Relaxed structures from a DFT study of these cases:
- Pd on Mo's site in MoSi2 (I4/mmm)
- Pd on Si's site in MoSi2 (I4/mmm)

They can include metastable forms and reference structures, such as a clean host or a free molecule. Learned potentials proposed many of the starting structures, and made any amorphous part.

A periodic cell (Mo74PdSi150), relaxed in r2SCAN:
225
Lattice="-16.0086 0 0 0 16.0086 0 -8.0043 8.0043 -11.7282" pbc="T T T"
Si -22.384 9.633 -10.439
Si -19.202 9.609 -10.436
Si -16.009 9.605 -10.441
Si -12.815 9.609 -10.436
Si -9.633 9.633 -10.439
Si -22.408 12.815 -10.436
Si -19.205 12.812 -10.442
Si -16.009 12.808 -10.44
Si -12.812 12.812 -10.442
Si -9.609 12.815 -10.436
Si -22.412 16.009 -10.441
Si -19.209 16.009 -10.44
Si -16.009 16.009 -10.439
Si -12.808 16.009 -10.44
Si -9.605 16.009 -10.441
Si -22.408 19.202 -10.436
Si -19.205 19.205 -10.442
Si -16.009 19.209 -10.44
Si -12.812 19.205 -10.442
Si -9.609 19.202 -10.436
Si -22.384 22.384 -10.439
Si -19.202 22.408 -10.436
Si -16.009 22.412 -10.441
Si -12.815 22.408 -10.436
Si -9.633 22.384 -10.439
Si -20.809 8.004 -9.118
Si -17.608 8.004 -9.105
Si -14.409 8.004 -9.105
Si -11.208 8.004 -9.118
Si -8.004 8.004 -9.051
Si -20.803 11.214 -9.102
Si -17.607 11.207 -9.106
Si -14.41 11.207 -9.106
Si -11.214 11.214 -9.102
Si -8.004 11.208 -9.118
Si -20.81 14.41 -9.106
Si -17.609 14.408 -9.106
Si -14.408 14.408 -9.106
Si -11.207 14.41 -9.106
Si -8.004 14.409 -9.105
Si -20.81 17.607 -9.106
Si -17.609 17.609 -9.106
Si -14.408 17.609 -9.106
Si -11.207 17.607 -9.106
Si -8.004 17.608 -9.105
Si -20.803 20.803 -9.102
Si -17.607 20.81 -9.106
Si -14.41 20.81 -9.106
Si -11.214 20.803 -9.102
Si -8.004 20.809 -9.118
Mo -19.209 6.403 -7.817
Mo -16.009 6.403 -7.819
Mo -12.808 6.403 -7.817
Mo -9.601 6.408 -7.831
Mo -6.408 6.408 -7.831
Mo -19.209 9.606 -7.817
Mo -16.009 9.605 -7.819
Mo -12.808 9.606 -7.817
Mo -9.601 9.601 -7.831
Mo -6.408 9.601 -7.831
Mo -19.21 12.807 -7.82
Mo -16.009 12.809 -7.816
Mo -12.807 12.807 -7.82
Mo -9.606 12.808 -7.817
Mo -6.403 12.808 -7.817
Mo -19.208 16.009 -7.816
Mo -16.009 16.009 -7.812
Mo -12.809 16.009 -7.816
Mo -9.605 16.009 -7.819
Mo -6.403 16.009 -7.819
Mo -19.21 19.21 -7.82
Mo -16.009 19.208 -7.816
Mo -12.807 19.21 -7.82
Mo -9.606 19.209 -7.817
Mo -6.403 19.209 -7.817
Si -17.61 4.803 -6.531
Si -14.407 4.803 -6.531
Si -11.205 4.803 -6.531
Si -8.004 4.798 -6.532
Si -4.803 4.803 -6.531
Si -17.609 8.004 -6.531
Si -14.408 8.004 -6.531
Si -11.211 8.004 -6.532
Si -8.004 8.004 -6.52
Si -4.798 8.004 -6.532
Si -17.61 11.206 -6.531
Si -14.407 11.206 -6.531
Si -11.205 11.205 -6.531
Si -8.004 11.211 -6.532
Si -4.803 11.205 -6.531
Si -17.611 14.407 -6.53
Si -14.407 14.407 -6.53
Si -11.206 14.407 -6.531
Si -8.004 14.408 -6.531
Si -4.803 14.407 -6.531
Si -17.611 17.611 -6.53
Si -14.407 17.611 -6.53
Si -11.206 17.61 -6.531
Si -8.004 17.609 -6.531
Si -4.803 17.61 -6.531
Si -19.21 6.403 -5.198
Si -16.009 6.404 -5.197
Si -12.807 6.403 -5.198
Si -9.606 6.402 -5.199
Si -6.402 6.402 -5.199
Si -19.21 9.606 -5.198
Si -16.009 9.605 -5.197
Si -12.807 9.606 -5.198
Si -9.606 9.606 -5.199
Si -6.402 9.606 -5.199
Si -19.21 12.808 -5.197
Si -16.009 12.802 -5.197
Si -12.808 12.808 -5.197
Si -9.606 12.807 -5.198
Si -6.403 12.807 -5.198
Si -19.215 16.009 -5.197
Si -16.009 16.009 -5.209
Si -12.802 16.009 -5.197
Si -9.605 16.009 -5.197
Si -6.404 16.009 -5.197
Si -19.21 19.21 -5.197
Si -16.009 19.215 -5.197
Si -12.808 19.21 -5.197
Si -9.606 19.21 -5.198
Si -6.403 19.21 -5.198
Mo -17.61 4.804 -3.911
Mo -14.407 4.804 -3.911
Mo -11.206 4.802 -3.908
Mo -8.004 4.805 -3.912
Mo -4.802 4.802 -3.908
Mo -17.61 8.004 -3.909
Mo -14.408 8.004 -3.909
Mo -11.204 8.004 -3.912
Mo -8.004 8.004 -3.916
Mo -4.805 8.004 -3.912
Mo -17.61 11.205 -3.911
Mo -14.407 11.205 -3.911
Mo -11.206 11.206 -3.908
Mo -8.004 11.204 -3.912
Mo -4.802 11.206 -3.908
Mo -17.605 14.412 -3.897
Mo -14.412 14.412 -3.897
Mo -11.205 14.407 -3.911
Mo -8.004 14.408 -3.909
Mo -4.804 14.407 -3.911
Mo -17.605 17.605 -3.897
Mo -14.412 17.605 -3.897
Mo -11.205 17.61 -3.911
Mo -8.004 17.61 -3.909
Mo -4.804 17.61 -3.911
Si -16.009 16.009 -2.677
Si -16.009 3.204 -2.61
Si -12.799 3.209 -2.626
Si -9.603 3.203 -2.622
Si -6.406 3.203 -2.622
Si -3.209 3.209 -2.626
Si -16.009 6.404 -2.623
Si -12.806 6.406 -2.622
Si -9.604 6.404 -2.623
Si -6.404 6.404 -2.623
Si -3.203 6.406 -2.622
Si -16.009 9.604 -2.623
Si -12.806 9.603 -2.622
Si -9.604 9.604 -2.623
Si -6.404 9.604 -2.623
Si -3.203 9.603 -2.622
Si -16.009 12.805 -2.61
Si -12.799 12.799 -2.626
Si -9.603 12.806 -2.622
Si -6.406 12.806 -2.622
Si -3.209 12.799 -2.626
Si -12.805 16.009 -2.61
Si -9.604 16.009 -2.623
Si -6.404 16.009 -2.623
Si -3.204 16.009 -2.61
Si -14.38 1.629 -1.289
Si -11.198 1.605 -1.292
Si -8.004 1.601 -1.287
Si -4.81 1.605 -1.292
Si -1.629 1.629 -1.289
Si -14.404 4.81 -1.292
Si -11.201 4.808 -1.286
Si -8.004 4.804 -1.288
Si -4.808 4.808 -1.286
Si -1.605 4.81 -1.292
Si -14.408 8.004 -1.287
Si -11.205 8.004 -1.288
Si -8.004 8.004 -1.289
Si -4.804 8.004 -1.288
Si -1.601 8.004 -1.287
Si -14.404 11.198 -1.292
Si -11.201 11.201 -1.286
Si -8.004 11.205 -1.288
Si -4.808 11.201 -1.286
Si -1.605 11.198 -1.292
Si -14.38 14.38 -1.289
Si -11.198 14.404 -1.292
Si -8.004 14.408 -1.287
Si -4.81 14.404 -1.292
Si -1.629 14.38 -1.289
Mo -12.785 0 0
Mo -9.61 0 0
Mo -6.399 0 0
Mo -3.223 0 0
Pd 0 0 0
Mo -12.804 3.204 0
Mo -9.603 3.204 0
Mo -6.405 3.204 0
Mo -3.204 3.204 0
Mo 0 3.223 0
Mo -12.805 6.405 0
Mo -9.603 6.405 0
Mo -6.405 6.405 0
Mo -3.204 6.405 0
Mo 0 6.399 0
Mo -12.805 9.603 0
Mo -9.603 9.603 0
Mo -6.405 9.603 0
Mo -3.204 9.603 0
Mo 0 9.61 0
Mo -12.804 12.804 0
Mo -9.603 12.805 0
Mo -6.405 12.805 0
Mo -3.204 12.804 0
Mo 0 12.785 0

A periodic cell (Mo75PdSi149), relaxed in r2SCAN:
225
Lattice="-16.0086 0 0 0 16.0086 0 -8.0043 8.0043 -11.7282" pbc="T T T"
Mo -20.798 8.006 -11.723
Mo -17.609 8.005 -11.727
Mo -14.421 8.006 -11.723
Mo -23.947 8.071 -11.677
Mo -11.272 8.071 -11.677
Mo -11.208 11.219 -11.723
Mo -8.003 11.219 -11.723
Mo -11.206 14.408 -11.727
Mo -8.004 14.408 -11.727
Mo -11.208 17.597 -11.723
Mo -8.003 17.597 -11.723
Mo -23.947 20.745 -11.677
Mo -11.272 20.745 -11.677
Mo -20.798 20.809 -11.723
Mo -17.609 20.811 -11.727
Mo -14.421 20.809 -11.723
Si -9.605 22.412 -10.535
Si -22.405 9.612 -10.425
Si -19.212 9.604 -10.439
Si -16.007 9.604 -10.439
Si -12.814 9.612 -10.425
Si -9.605 9.604 -10.432
Si -22.413 12.806 -10.439
Si -19.211 12.806 -10.442
Si -16.008 12.806 -10.442
Si -12.806 12.806 -10.439
Si -9.605 12.805 -10.438
Si -22.413 16.01 -10.439
Si -19.211 16.009 -10.442
Si -16.008 16.009 -10.442
Si -12.806 16.01 -10.439
Si -9.605 16.01 -10.438
Si -22.405 19.204 -10.425
Si -19.212 19.211 -10.439
Si -16.007 19.211 -10.439
Si -12.814 19.204 -10.425
Si -9.605 19.212 -10.432
Si -22.413 22.412 -10.432
Si -19.212 22.412 -10.438
Si -16.007 22.412 -10.438
Si -12.806 22.412 -10.432
Si -20.811 8.004 -9.104
Si -17.609 8.004 -9.107
Si -14.407 8.004 -9.104
Si -11.202 8 -9.112
Si -8.008 8 -9.112
Si -20.811 11.206 -9.108
Si -17.609 11.205 -9.11
Si -14.408 11.206 -9.108
Si -11.206 11.206 -9.104
Si -8.004 11.206 -9.104
Si -20.812 14.408 -9.11
Si -17.609 14.408 -9.113
Si -14.407 14.408 -9.11
Si -11.206 14.408 -9.107
Si -8.005 14.408 -9.107
Si -20.811 17.609 -9.108
Si -17.609 17.61 -9.11
Si -14.408 17.609 -9.108
Si -11.206 17.61 -9.104
Si -8.004 17.61 -9.104
Si -20.811 20.811 -9.104
Si -17.609 20.812 -9.107
Si -14.407 20.811 -9.104
Si -11.202 20.815 -9.112
Si -8.008 20.815 -9.112
Mo -19.208 6.403 -7.816
Mo -16.011 6.403 -7.816
Mo -12.813 6.403 -7.807
Mo -9.605 6.403 -7.822
Mo -6.398 6.403 -7.807
Mo -19.208 9.604 -7.819
Mo -16.01 9.604 -7.819
Mo -12.813 9.611 -7.809
Mo -9.605 9.611 -7.807
Mo -6.398 9.611 -7.809
Mo -19.216 12.801 -7.835
Mo -16.002 12.801 -7.835
Mo -12.806 12.809 -7.819
Mo -9.605 12.809 -7.816
Mo -6.404 12.809 -7.819
Mo -19.216 16.015 -7.835
Mo -16.002 16.015 -7.835
Mo -12.806 16.007 -7.819
Mo -9.605 16.006 -7.816
Mo -6.404 16.007 -7.819
Mo -19.208 19.211 -7.819
Mo -16.01 19.211 -7.819
Mo -12.813 19.205 -7.809
Mo -9.605 19.205 -7.807
Mo -6.398 19.205 -7.809
Si -17.609 14.408 -6.556
Si -17.609 4.801 -6.528
Si -14.408 4.802 -6.527
Si -11.207 4.801 -6.531
Si -8.003 4.801 -6.531
Si -4.802 4.802 -6.527
Si -17.609 8.006 -6.528
Si -14.408 8.005 -6.527
Si -11.207 8.006 -6.531
Si -8.003 8.006 -6.531
Si -4.802 8.005 -6.527
Si -17.609 11.208 -6.532
Si -14.41 11.208 -6.529
Si -11.207 11.206 -6.527
Si -8.003 11.206 -6.527
Si -4.8 11.208 -6.529
Si -14.41 14.408 -6.532
Si -11.208 14.408 -6.528
Si -8.003 14.408 -6.528
Si -4.8 14.408 -6.532
Si -17.609 17.607 -6.532
Si -14.41 17.607 -6.529
Si -11.207 17.609 -6.527
Si -8.003 17.609 -6.527
Si -4.8 17.607 -6.529
Si -19.209 6.403 -5.196
Si -16.01 6.403 -5.196
Si -12.809 6.403 -5.197
Si -9.605 6.403 -5.202
Si -6.401 6.403 -5.197
Si -19.209 9.608 -5.196
Si -16.009 9.608 -5.196
Si -12.814 9.612 -5.194
Si -9.605 9.607 -5.197
Si -6.397 9.612 -5.194
Si -19.211 12.806 -5.206
Si -16.008 12.806 -5.206
Si -12.81 12.808 -5.196
Si -9.605 12.808 -5.196
Si -6.4 12.808 -5.196
Si -19.211 16.009 -5.206
Si -16.008 16.009 -5.206
Si -12.81 16.008 -5.196
Si -9.605 16.007 -5.196
Si -6.4 16.008 -5.196
Si -19.209 19.207 -5.196
Si -16.009 19.207 -5.196
Si -12.814 19.203 -5.194
Si -9.605 19.208 -5.197
Si -6.397 19.203 -5.194
Mo -17.609 14.408 -4.066
Mo -17.609 4.806 -3.908
Mo -14.409 4.804 -3.907
Mo -11.206 4.803 -3.909
Mo -8.004 4.803 -3.909
Mo -4.801 4.804 -3.907
Mo -17.609 8.001 -3.908
Mo -14.409 8.003 -3.907
Mo -11.206 8.004 -3.909
Mo -8.004 8.004 -3.909
Mo -4.801 8.003 -3.907
Mo -17.609 11.193 -3.916
Mo -14.407 11.205 -3.914
Mo -11.205 11.208 -3.907
Mo -8.005 11.208 -3.907
Mo -4.804 11.205 -3.914
Mo -14.395 14.408 -3.916
Mo -11.203 14.408 -3.908
Mo -8.008 14.408 -3.908
Mo -4.815 14.408 -3.916
Mo -17.609 17.622 -3.916
Mo -14.407 17.611 -3.914
Mo -11.205 17.608 -3.907
Mo -8.005 17.608 -3.907
Mo -4.804 17.611 -3.914
Si -16.015 3.19 -2.617
Si -12.81 3.199 -2.62
Si -9.605 3.199 -2.621
Si -6.4 3.199 -2.62
Si -3.196 3.19 -2.617
Si -16.011 6.403 -2.618
Si -12.81 6.403 -2.621
Si -9.605 6.403 -2.623
Si -6.401 6.403 -2.621
Si -3.2 6.403 -2.618
Si -16.015 9.617 -2.617
Si -12.81 9.608 -2.62
Si -9.605 9.608 -2.621
Si -6.4 9.608 -2.62
Si -3.196 9.617 -2.617
Si -12.819 12.813 -2.617
Si -9.605 12.809 -2.618
Si -6.391 12.813 -2.617
Si -16.073 12.871 -2.598
Si -3.137 12.871 -2.598
Si -16.073 15.944 -2.598
Si -3.137 15.944 -2.598
Si -12.819 16.002 -2.617
Si -9.605 16.007 -2.618
Si -6.391 16.002 -2.617
Pd -1.601 14.408 -1.377
Si -14.414 1.595 -1.293
Si -11.209 1.597 -1.289
Si -8.001 1.597 -1.289
Si -4.796 1.595 -1.293
Si -1.601 1.564 -1.276
Si -14.411 4.8 -1.289
Si -11.207 4.802 -1.291
Si -8.004 4.802 -1.291
Si -4.799 4.8 -1.289
Si -1.601 4.796 -1.288
Si -14.411 8.007 -1.289
Si -11.207 8.005 -1.291
Si -8.004 8.005 -1.291
Si -4.799 8.007 -1.289
Si -1.601 8.01 -1.288
Si -14.414 11.212 -1.293
Si -11.209 11.21 -1.289
Si -8.001 11.21 -1.289
Si -4.796 11.212 -1.293
Si -1.601 11.242 -1.276
Si -14.444 14.408 -1.276
Si -11.212 14.408 -1.288
Si -7.998 14.408 -1.288
Si -4.766 14.408 -1.276
Mo -12.805 3.204 -0.001
Mo -9.605 3.201 -0.002
Mo -6.406 3.204 -0.001
Mo -12.807 6.403 -0.002
Mo -9.605 6.403 -0.006
Mo -6.403 6.403 -0.002
Mo -12.805 9.603 -0.001
Mo -9.605 9.606 -0.002
Mo -6.406 9.603 -0.001
